Relaxed structures from a DFT study of Al(N(CH3)3) adsorbed on Al/Ni-terminated NiAl(110)

They can include metastable forms and reference structures, such as a clean host or a free molecule. Learned potentials proposed many of the starting structures, and made any amorphous part.

A slab (Al33C3H9NNi32), relaxed in rev-vdW-DF2 with the first 32 atoms held:
78
Lattice="9.9787 0 0 -3.3262 9.408 0 0 0 25" pbc="T T F"
Ni 0 0 6
Al 2.495 0 6
Ni 4.989 0 6
Al 7.484 0 6
Al -0.832 2.352 6
Ni 1.663 2.352 6
Al 4.158 2.352 6
Ni 6.652 2.352 6
Ni -1.663 4.704 6
Al 0.832 4.704 6
Ni 3.326 4.704 6
Al 5.821 4.704 6
Al -2.495 7.056 6
Ni 0 7.056 6
Al 2.495 7.056 6
Ni 4.989 7.056 6
Al 0.832 1.176 8.037
Ni 3.326 1.176 8.037
Al 5.821 1.176 8.037
Ni 8.316 1.176 8.037
Ni 0 3.528 8.037
Al 2.495 3.528 8.037
Ni 4.989 3.528 8.037
Al 7.484 3.528 8.037
Al -0.832 5.88 8.037
Ni 1.663 5.88 8.037
Al 4.158 5.88 8.037
Ni 6.653 5.88 8.037
Ni -1.663 8.232 8.037
Al 0.832 8.232 8.037
Ni 3.326 8.232 8.037
Al 5.821 8.232 8.037
Al 2.511 0.021 10.042
Ni 4.995 0.003 10.036
Ni 6.652 2.347 10.037
Al -0.831 2.351 10.05
Ni 1.666 2.358 10.035
Ni 3.324 4.7 10.036
Ni -0.009 7.067 10.05
Al 2.496 7.055 10.05
Al 4.159 2.352 10.061
Al 0.831 4.705 10.055
Al 5.811 4.688 10.054
Ni 8.303 4.709 10.054
Ni 5.002 7.046 10.057
Al 7.483 7.052 10.096
Ni -3.312 9.399 10.052
Al 4.161 9.406 10.056
Ni 3.343 1.196 11.996
Ni 8.308 1.205 11.981
Ni 0.011 3.499 11.979
Ni 4.974 3.503 11.998
Ni 1.694 5.879 11.98
Ni 3.297 8.229 11.98
Ni -1.592 8.322 12.019
Al -0.762 5.832 12.122
Ni 6.597 5.791 12.053
Al 5.751 8.283 12.127
Al 0.828 1.183 12.166
Al 5.821 1.175 12.173
Al 2.497 3.525 12.175
Al 7.49 3.518 12.177
Al 4.151 5.879 12.174
Al 0.843 8.228 12.174
Al -2.485 7.082 13.73
H -1.365 9.123 15.608
H -0.268 6.954 15.742
H -3.139 9.234 15.729
N -2.366 7.259 15.755
H -1.24 5.469 15.932
H 5.508 7.218 15.988
H 6.302 5.623 16.07
C -2.252 8.702 16.099
C -1.159 6.526 16.221
C 6.388 6.678 16.363
H -2.172 8.818 17.194
H -1.072 6.608 17.318
H 6.438 6.761 17.462

A slab (Al33C3H9NNi32), relaxed in rev-vdW-DF2 with the first 32 atoms held:
78
Lattice="9.9787 0 0 -3.3262 9.408 0 0 0 25" pbc="T T F"
Ni 0 0 6
Al 2.495 0 6
Ni 4.989 0 6
Al 7.484 0 6
Al -0.832 2.352 6
Ni 1.663 2.352 6
Al 4.158 2.352 6
Ni 6.652 2.352 6
Ni -1.663 4.704 6
Al 0.832 4.704 6
Ni 3.326 4.704 6
Al 5.821 4.704 6
Al -2.495 7.056 6
Ni 0 7.056 6
Al 2.495 7.056 6
Ni 4.989 7.056 6
Al 0.832 1.176 8.037
Ni 3.326 1.176 8.037
Al 5.821 1.176 8.037
Ni 8.316 1.176 8.037
Ni 0 3.528 8.037
Al 2.495 3.528 8.037
Ni 4.989 3.528 8.037
Al 7.484 3.528 8.037
Al -0.832 5.88 8.037
Ni 1.663 5.88 8.037
Al 4.158 5.88 8.037
Ni 6.653 5.88 8.037
Ni -1.663 8.232 8.037
Al 0.832 8.232 8.037
Ni 3.326 8.232 8.037
Al 5.821 8.232 8.037
Al 2.496 0 10.05
Al -0.817 2.371 10.047
Ni 1.668 2.355 10.036
Ni -1.66 4.709 10.036
Ni 3.325 4.698 10.036
Al 5.822 4.703 10.05
Al 2.482 7.037 10.048
Ni -0.004 7.052 10.035
Al 7.485 -0.001 10.097
Ni 9.969 0.011 10.053
Al 4.16 2.35 10.055
Ni 6.667 2.344 10.054
Al 0.832 4.704 10.061
Ni 4.976 7.061 10.052
Al 7.482 7.057 10.055
Ni 1.675 9.397 10.054
Ni 3.296 1.173 11.98
Ni 8.384 1.266 12.035
Ni 0.017 3.55 11.997
Ni 4.982 3.557 11.98
Ni 1.648 5.856 11.997
Ni 6.663 5.851 11.98
Ni 3.266 8.139 12.037
Ni -1.633 8.232 11.98
Al 5.75 1.225 12.126
Al 5.89 8.182 12.121
Al 0.842 1.173 12.175
Al 2.494 3.528 12.173
Al 7.481 3.535 12.171
Al -0.829 5.878 12.174
Al 4.164 5.871 12.175
Al 0.823 8.233 12.172
Al 7.481 0.005 13.726
N 7.491 0.026 15.76
H 9.603 0.194 15.83
H 6.294 1.774 15.844
H 8.053 2.068 15.818
H 3.246 7.526 15.871
H 5.658 7.929 15.853
H 2.116 8.903 15.882
C 7.263 1.421 16.222
C 5.49 8.948 16.229
C 3.084 8.541 16.255
H 7.271 1.456 17.325
H 5.522 8.951 17.331
H 3.082 8.533 17.359

A slab (Al33C3H9NNi32), relaxed in rev-vdW-DF2 with the first 32 atoms held:
78
Lattice="9.9787 0 0 -3.3262 9.408 0 0 0 25" pbc="T T F"
Ni 0 0 6
Al 2.495 0 6
Ni 4.989 0 6
Al 7.484 0 6
Al -0.832 2.352 6
Ni 1.663 2.352 6
Al 4.158 2.352 6
Ni 6.652 2.352 6
Ni -1.663 4.704 6
Al 0.832 4.704 6
Ni 3.326 4.704 6
Al 5.821 4.704 6
Al -2.495 7.056 6
Ni 0 7.056 6
Al 2.495 7.056 6
Ni 4.989 7.056 6
Al 0.832 1.176 8.037
Ni 3.326 1.176 8.037
Al 5.821 1.176 8.037
Ni 8.316 1.176 8.037
Ni 0 3.528 8.037
Al 2.495 3.528 8.037
Ni 4.989 3.528 8.037
Al 7.484 3.528 8.037
Al -0.832 5.88 8.037
Ni 1.663 5.88 8.037
Al 4.158 5.88 8.037
Ni 6.653 5.88 8.037
Ni -1.663 8.232 8.037
Al 0.832 8.232 8.037
Ni 3.326 8.232 8.037
Al 5.821 8.232 8.037
Al -0.833 2.353 10.05
Ni -1.659 4.709 10.035
Al 5.834 4.724 10.046
Ni -0.003 7.051 10.036
Al 2.494 7.057 10.05
Ni 4.99 7.062 10.036
Al -0.845 9.39 10.049
Ni 6.647 9.405 10.036
Ni 4.975 0.008 10.055
Al 7.481 0.002 10.056
Ni 1.672 2.341 10.053
Al 4.156 2.352 10.097
Ni 6.64 2.363 10.054
Al 0.833 4.703 10.055
Ni 3.34 4.699 10.052
Al -2.495 7.057 10.061
Ni 3.258 1.089 12.04
Ni 8.345 1.179 11.98
Ni -0.03 3.528 11.98
Ni 5.05 3.623 12.032
Ni 1.653 5.909 11.98
Ni 6.667 5.903 11.997
Ni -1.681 8.21 11.997
Ni 3.334 8.203 11.98
Al 5.891 1.126 12.126
Al 2.426 3.577 12.122
Al 0.821 1.179 12.176
Al 7.492 3.527 12.17
Al -0.834 5.882 12.175
Al 4.151 5.889 12.175
Al 0.834 8.225 12.172
Al 5.821 8.232 12.173
Al 4.168 2.353 13.727
H 6.321 2.198 15.818
N 4.21 2.386 15.761
H 5.718 3.875 15.783
H 3.32 4.309 15.831
H 4.756 0.342 15.887
H 3 0.65 15.899
H 2.168 2.948 15.882
C 5.544 2.874 16.2
C 3.143 3.305 16.239
C 3.97 1.009 16.268
H 5.585 2.909 17.302
H 3.148 3.342 17.342
H 3.98 1.009 17.371

A slab (Al33C3H9NNi32), relaxed in rev-vdW-DF2 with the first 32 atoms held:
78
Lattice="9.9787 0 0 -3.3262 9.408 0 0 0 25" pbc="T T F"
Ni 0 0 6
Al 2.495 0 6
Ni 4.989 0 6
Al 7.484 0 6
Al -0.832 2.352 6
Ni 1.663 2.352 6
Al 4.158 2.352 6
Ni 6.652 2.352 6
Ni -1.663 4.704 6
Al 0.832 4.704 6
Ni 3.326 4.704 6
Al 5.821 4.704 6
Al -2.495 7.056 6
Ni 0 7.056 6
Al 2.495 7.056 6
Ni 4.989 7.056 6
Al 0.832 1.176 8.037
Ni 3.326 1.176 8.037
Al 5.821 1.176 8.037
Ni 8.316 1.176 8.037
Ni 0 3.528 8.037
Al 2.495 3.528 8.037
Ni 4.989 3.528 8.037
Al 7.484 3.528 8.037
Al -0.832 5.88 8.037
Ni 1.663 5.88 8.037
Al 4.158 5.88 8.037
Ni 6.653 5.88 8.037
Ni -1.663 8.232 8.037
Al 0.832 8.232 8.037
Ni 3.326 8.232 8.037
Al 5.821 8.232 8.037
Al 2.509 0.018 10.047
Ni 4.995 0.003 10.036
Ni 6.652 2.346 10.036
Al -0.83 2.351 10.05
Ni 1.667 2.357 10.035
Ni 3.323 4.699 10.036
Al 5.809 4.684 10.048
Al 2.496 7.055 10.05
Al 4.159 2.351 10.061
Al 0.831 4.705 10.055
Ni 8.303 4.709 10.053
Ni 5.002 7.045 10.053
Al -2.494 7.055 10.097
Ni -0.009 7.066 10.053
Ni -3.311 9.4 10.053
Al 4.161 9.406 10.056
Ni 3.345 1.197 11.996
Ni 8.309 1.205 11.98
Ni 0.012 3.499 11.98
Ni 4.975 3.503 11.997
Ni 6.594 5.785 12.037
Ni 1.695 5.879 11.98
Ni 3.297 8.229 11.98
Ni -1.592 8.319 12.034
Al -0.761 5.83 12.124
Al 5.752 8.281 12.124
Al 0.829 1.182 12.17
Al 5.822 1.175 12.173
Al 2.498 3.526 12.175
Al 7.491 3.518 12.176
Al 4.151 5.88 12.171
Al 0.844 8.228 12.176
Al 7.479 7.061 13.726
H 6.004 5.546 15.848
N 7.44 7.104 15.76
H 5.322 7.193 15.814
H -1.414 8.9 15.825
H -3.182 9.123 15.807
H -1.555 5.23 15.903
H -0.472 6.649 15.897
C 6.13 6.571 16.222
C -2.365 8.51 16.211
C -1.429 6.258 16.271
H 6.091 6.58 17.324
H -2.373 8.552 17.314
H -1.431 6.264 17.374

A slab (Al33C3H9NNi32), relaxed in rev-vdW-DF2 with the first 32 atoms held:
78
Lattice="9.9787 0 0 -3.3262 9.408 0 0 0 25" pbc="T T F"
Ni 0 0 6
Al 2.495 0 6
Ni 4.989 0 6
Al 7.484 0 6
Al -0.832 2.352 6
Ni 1.663 2.352 6
Al 4.158 2.352 6
Ni 6.652 2.352 6
Ni -1.663 4.704 6
Al 0.832 4.704 6
Ni 3.326 4.704 6
Al 5.821 4.704 6
Al -2.495 7.056 6
Ni 0 7.056 6
Al 2.495 7.056 6
Ni 4.989 7.056 6
Al 0.832 1.176 8.037
Ni 3.326 1.176 8.037
Al 5.821 1.176 8.037
Ni 8.316 1.176 8.037
Ni 0 3.528 8.037
Al 2.495 3.528 8.037
Ni 4.989 3.528 8.037
Al 7.484 3.528 8.037
Al -0.832 5.88 8.037
Ni 1.663 5.88 8.037
Al 4.158 5.88 8.037
Ni 6.653 5.88 8.037
Ni -1.663 8.232 8.037
Al 0.832 8.232 8.037
Ni 3.326 8.232 8.037
Al 5.821 8.232 8.037
Al -0.833 2.353 10.05
Ni -1.659 4.708 10.036
Al 5.833 4.723 10.049
Ni -0.003 7.051 10.035
Al 2.494 7.057 10.05
Ni 4.99 7.062 10.036
Al -0.846 9.389 10.046
Ni 6.647 9.405 10.036
Ni 4.975 0.009 10.054
Al 7.481 0.002 10.056
Ni 1.672 2.341 10.051
Al 4.157 2.353 10.097
Ni 6.64 2.363 10.055
Al 0.833 4.703 10.055
Ni 3.339 4.699 10.052
Al -2.496 7.056 10.061
Ni 3.257 1.087 12.032
Ni 8.346 1.179 11.98
Ni -0.031 3.529 11.98
Ni 5.049 3.622 12.039
Ni 1.653 5.909 11.98
Ni 6.668 5.904 11.997
Ni -1.68 8.21 11.997
Ni 3.334 8.203 11.98
Al 5.892 1.126 12.127
Al 2.426 3.577 12.12
Al 0.821 1.179 12.175
Al 7.492 3.528 12.172
Al -0.834 5.882 12.175
Al 4.151 5.889 12.176
Al 0.835 8.225 12.17
Al 5.821 8.232 12.173
Al 4.16 2.344 13.726
H 3.292 0.357 15.783
H 5.073 0.415 15.844
N 4.121 2.308 15.759
H 2.005 2.425 15.803
H 2.843 3.999 15.849
H 6.22 2.556 15.908
H 5.285 4.074 15.902
C 4.153 0.89 16.209
C 2.868 2.964 16.216
C 5.306 3.041 16.276
H 4.119 0.847 17.31
H 2.822 2.956 17.319
H 5.297 3.038 17.379
